Relaxed structures from a DFT study of Si2H6 adsorbed on Si-terminated hexagonal MoSi2(10-11)

They can include metastable forms and reference structures, such as a clean host or a free molecule. Learned potentials proposed many of the starting structures, and made any amorphous part.

A slab (H6Mo18Si44), relaxed in rev-vdW-DF2 with the first 27 atoms held:
68
Lattice="10.3614 0 0 -1.1248 10.3002 0 0 0 25" pbc="T T F"
Si 4.466 0.665 6
Si 9.451 2.389 6.018
Si 7.545 4.098 6
Si 2.169 5.822 6.018
Si 0.262 7.532 6
Si 5.248 9.255 6.018
Si 1.502 1.751 6.596
Si 4.58 5.184 6.596
Si 7.659 8.617 6.596
Si 7.383 1.099 7.139
Mo 5.476 2.832 7.148
Si 0.1 4.532 7.139
Mo 8.555 6.265 7.148
Si 3.179 7.965 7.139
Mo 1.273 9.699 7.148
Mo 9.818 0.487 7.717
Mo 2.536 3.92 7.717
Mo 5.614 7.354 7.717
Si 3.408 1.566 8.296
Mo 8.417 3.292 8.287
Si 6.487 4.999 8.296
Mo 1.134 6.726 8.287
Si -0.796 8.433 8.296
Mo 4.213 10.159 8.287
Si 0.491 2.657 8.839
Si 3.57 6.09 8.839
Si 6.649 9.524 8.839
Si 1.391 0.373 9.375
Si 6.365 2.105 9.431
Si 4.471 3.806 9.374
Si 9.444 5.539 9.429
Si 7.549 7.239 9.373
Si 2.161 8.972 9.431
Si 8.77 1.481 10.083
Si 1.488 4.911 10.079
Si 4.566 8.348 10.085
Mo 2.344 2.556 10.477
Mo 5.421 5.992 10.479
Mo 8.5 9.425 10.479
Si 4.275 0.839 10.591
Si 7.353 4.275 10.59
Si 0.069 7.71 10.588
Mo 6.704 0.191 11.183
Mo 9.785 3.627 11.179
Mo 2.498 7.057 11.177
Mo 5.26 3.055 11.615
Mo 8.338 6.487 11.611
Mo 1.055 9.92 11.617
Si 0.316 1.28 11.836
Si 3.394 4.713 11.836
Si 6.477 8.147 11.834
Si 7.66 2.407 12.229
Si 0.376 5.84 12.22
Si 3.454 9.271 12.233
Si 8.78 0.021 12.832
Si 3.231 1.737 12.826
Si 1.495 3.447 12.823
Si 6.305 5.172 12.827
Si 4.569 6.886 12.829
Si 9.379 8.599 12.827
H 8.137 3.545 14.807
H 0.692 5.954 14.844
H -0.205 2.542 15.704
Si 9.136 3.612 15.92
Si -0.212 5.728 16.023
H 9.12 6.81 16.029
H 8.424 3.348 17.207
H 0.614 5.829 17.264

A slab (H6Mo18Si44), relaxed in rev-vdW-DF2 with the first 27 atoms held:
68
Lattice="10.3614 0 0 -1.1248 10.3002 0 0 0 25" pbc="T T F"
Si 4.466 0.665 6
Si 9.451 2.389 6.018
Si 7.545 4.098 6
Si 2.169 5.822 6.018
Si 0.262 7.532 6
Si 5.248 9.255 6.018
Si 1.502 1.751 6.596
Si 4.58 5.184 6.596
Si 7.659 8.617 6.596
Si 7.383 1.099 7.139
Mo 5.476 2.832 7.148
Si 0.1 4.532 7.139
Mo 8.555 6.265 7.148
Si 3.179 7.965 7.139
Mo 1.273 9.699 7.148
Mo 9.818 0.487 7.717
Mo 2.536 3.92 7.717
Mo 5.614 7.354 7.717
Si 3.408 1.566 8.296
Mo 8.417 3.292 8.287
Si 6.487 4.999 8.296
Mo 1.134 6.726 8.287
Si -0.796 8.433 8.296
Mo 4.213 10.159 8.287
Si 0.491 2.657 8.839
Si 3.57 6.09 8.839
Si 6.649 9.524 8.839
Si 1.391 0.373 9.373
Si 6.365 2.105 9.431
Si 4.47 3.806 9.375
Si 9.444 5.538 9.431
Si 7.549 7.239 9.374
Si 2.162 8.972 9.429
Si 8.769 1.481 10.085
Si 1.487 4.914 10.082
Si 4.567 8.345 10.08
Mo 2.342 2.558 10.479
Mo 5.423 5.99 10.478
Mo 8.5 9.425 10.479
Si 4.273 0.843 10.588
Si 7.354 4.273 10.591
Si 0.07 7.709 10.59
Mo 6.702 0.19 11.178
Mo 9.783 3.624 11.183
Mo 2.502 7.06 11.178
Mo 5.259 3.053 11.616
Mo 8.339 6.489 11.614
Mo 1.055 9.921 11.611
Si 0.32 1.28 11.835
Si 3.394 4.714 11.836
Si 6.473 8.147 11.836
Si 7.658 2.404 12.233
Si 0.378 5.84 12.227
Si 3.455 9.273 12.221
Si 8.774 0.019 12.829
Si 3.222 1.732 12.827
Si 1.498 3.454 12.832
Si 6.309 5.171 12.826
Si 4.573 6.88 12.823
Si 9.384 8.605 12.827
H 0.85 6.881 14.774
H 3.71 9.366 14.877
H 2.871 5.946 15.738
Si 1.815 6.989 15.914
Si 2.766 9.134 16.022
H 1.709 10.188 15.97
H 1.073 6.717 17.183
H 3.538 9.275 17.294

A slab (H6Mo18Si44), relaxed in rev-vdW-DF2 with the first 27 atoms held:
68
Lattice="10.3614 0 0 -1.1248 10.3002 0 0 0 25" pbc="T T F"
Si 4.466 0.665 6
Si 9.451 2.389 6.018
Si 7.545 4.098 6
Si 2.169 5.822 6.018
Si 0.262 7.532 6
Si 5.248 9.255 6.018
Si 1.502 1.751 6.596
Si 4.58 5.184 6.596
Si 7.659 8.617 6.596
Si 7.383 1.099 7.139
Mo 5.476 2.832 7.148
Si 0.1 4.532 7.139
Mo 8.555 6.265 7.148
Si 3.179 7.965 7.139
Mo 1.273 9.699 7.148
Mo 9.818 0.487 7.717
Mo 2.536 3.92 7.717
Mo 5.614 7.354 7.717
Si 3.408 1.566 8.296
Mo 8.417 3.292 8.287
Si 6.487 4.999 8.296
Mo 1.134 6.726 8.287
Si -0.796 8.433 8.296
Mo 4.213 10.159 8.287
Si 0.491 2.657 8.839
Si 3.57 6.09 8.839
Si 6.649 9.524 8.839
Si 1.392 0.373 9.375
Si 6.364 2.106 9.43
Si 4.47 3.806 9.374
Si 9.443 5.539 9.43
Si 7.549 7.24 9.374
Si 2.16 8.971 9.431
Si 8.768 1.48 10.083
Si 1.485 4.915 10.086
Si 4.564 8.347 10.085
Mo 2.343 2.559 10.478
Mo 5.421 5.991 10.477
Mo 8.501 9.425 10.477
Si 4.274 0.841 10.591
Si 7.353 4.274 10.592
Si 0.071 7.707 10.593
Mo 6.703 0.189 11.172
Mo 9.783 3.625 11.174
Mo 2.5 7.058 11.182
Mo 5.26 3.055 11.615
Mo 8.338 6.487 11.615
Mo 1.055 9.923 11.617
Si 0.317 1.282 11.833
Si 3.396 4.713 11.831
Si 6.477 8.148 11.833
Si 7.661 2.4 12.228
Si 0.375 5.835 12.235
Si 3.458 9.275 12.233
Si 8.772 0.023 12.826
Si 3.23 1.743 12.826
Si 1.487 3.451 12.83
Si 6.304 5.173 12.826
Si 4.572 6.887 12.827
Si 9.38 8.607 12.827
H 8.483 4.05 14.831
H 6.269 0.853 14.929
H 9.602 2.037 15.599
H 5.3 2.849 15.92
Si 8.488 2.992 15.889
Si 6.423 1.869 16.015
H 8.754 3.65 17.205
H 6.34 1.166 17.331

A slab (H6Mo18Si44), relaxed in rev-vdW-DF2 with the first 27 atoms held:
68
Lattice="10.3614 0 0 -1.1248 10.3002 0 0 0 25" pbc="T T F"
Si 4.466 0.665 6
Si 9.451 2.389 6.018
Si 7.545 4.098 6
Si 2.169 5.822 6.018
Si 0.262 7.532 6
Si 5.248 9.255 6.018
Si 1.502 1.751 6.596
Si 4.58 5.184 6.596
Si 7.659 8.617 6.596
Si 7.383 1.099 7.139
Mo 5.476 2.832 7.148
Si 0.1 4.532 7.139
Mo 8.555 6.265 7.148
Si 3.179 7.965 7.139
Mo 1.273 9.699 7.148
Mo 9.818 0.487 7.717
Mo 2.536 3.92 7.717
Mo 5.614 7.354 7.717
Si 3.408 1.566 8.296
Mo 8.417 3.292 8.287
Si 6.487 4.999 8.296
Mo 1.134 6.726 8.287
Si -0.796 8.433 8.296
Mo 4.213 10.159 8.287
Si 0.491 2.657 8.839
Si 3.57 6.09 8.839
Si 6.649 9.524 8.839
Si 1.391 0.373 9.374
Si 6.364 2.104 9.431
Si 4.471 3.806 9.375
Si 9.443 5.539 9.43
Si 7.549 7.24 9.374
Si 2.16 8.972 9.43
Si 8.768 1.48 10.085
Si 1.486 4.914 10.083
Si 4.564 8.348 10.086
Mo 2.343 2.558 10.477
Mo 5.422 5.992 10.478
Mo 8.5 9.425 10.477
Si 4.275 0.84 10.593
Si 7.353 4.274 10.591
Si 0.071 7.707 10.592
Mo 6.704 0.191 11.182
Mo 9.782 3.623 11.172
Mo 2.5 7.058 11.174
Mo 5.259 3.056 11.617
Mo 8.339 6.488 11.615
Mo 1.056 9.921 11.615
Si 0.319 1.282 11.834
Si 3.395 4.715 11.833
Si 6.475 8.146 11.832
Si 7.662 2.409 12.233
Si 0.378 5.833 12.228
Si 3.454 9.268 12.235
Si 8.776 0.02 12.827
Si 3.223 1.74 12.827
Si 1.489 3.456 12.826
Si 6.308 5.176 12.826
Si 4.566 6.885 12.83
Si 9.383 8.606 12.826
H 1.212 7.453 14.838
H 9.331 4.274 14.925
H 2.308 5.431 15.615
H 8.372 6.281 15.902
Si 1.2 6.396 15.896
Si 9.486 5.292 16.008
H 1.462 7.053 17.213
H 9.386 4.593 17.326
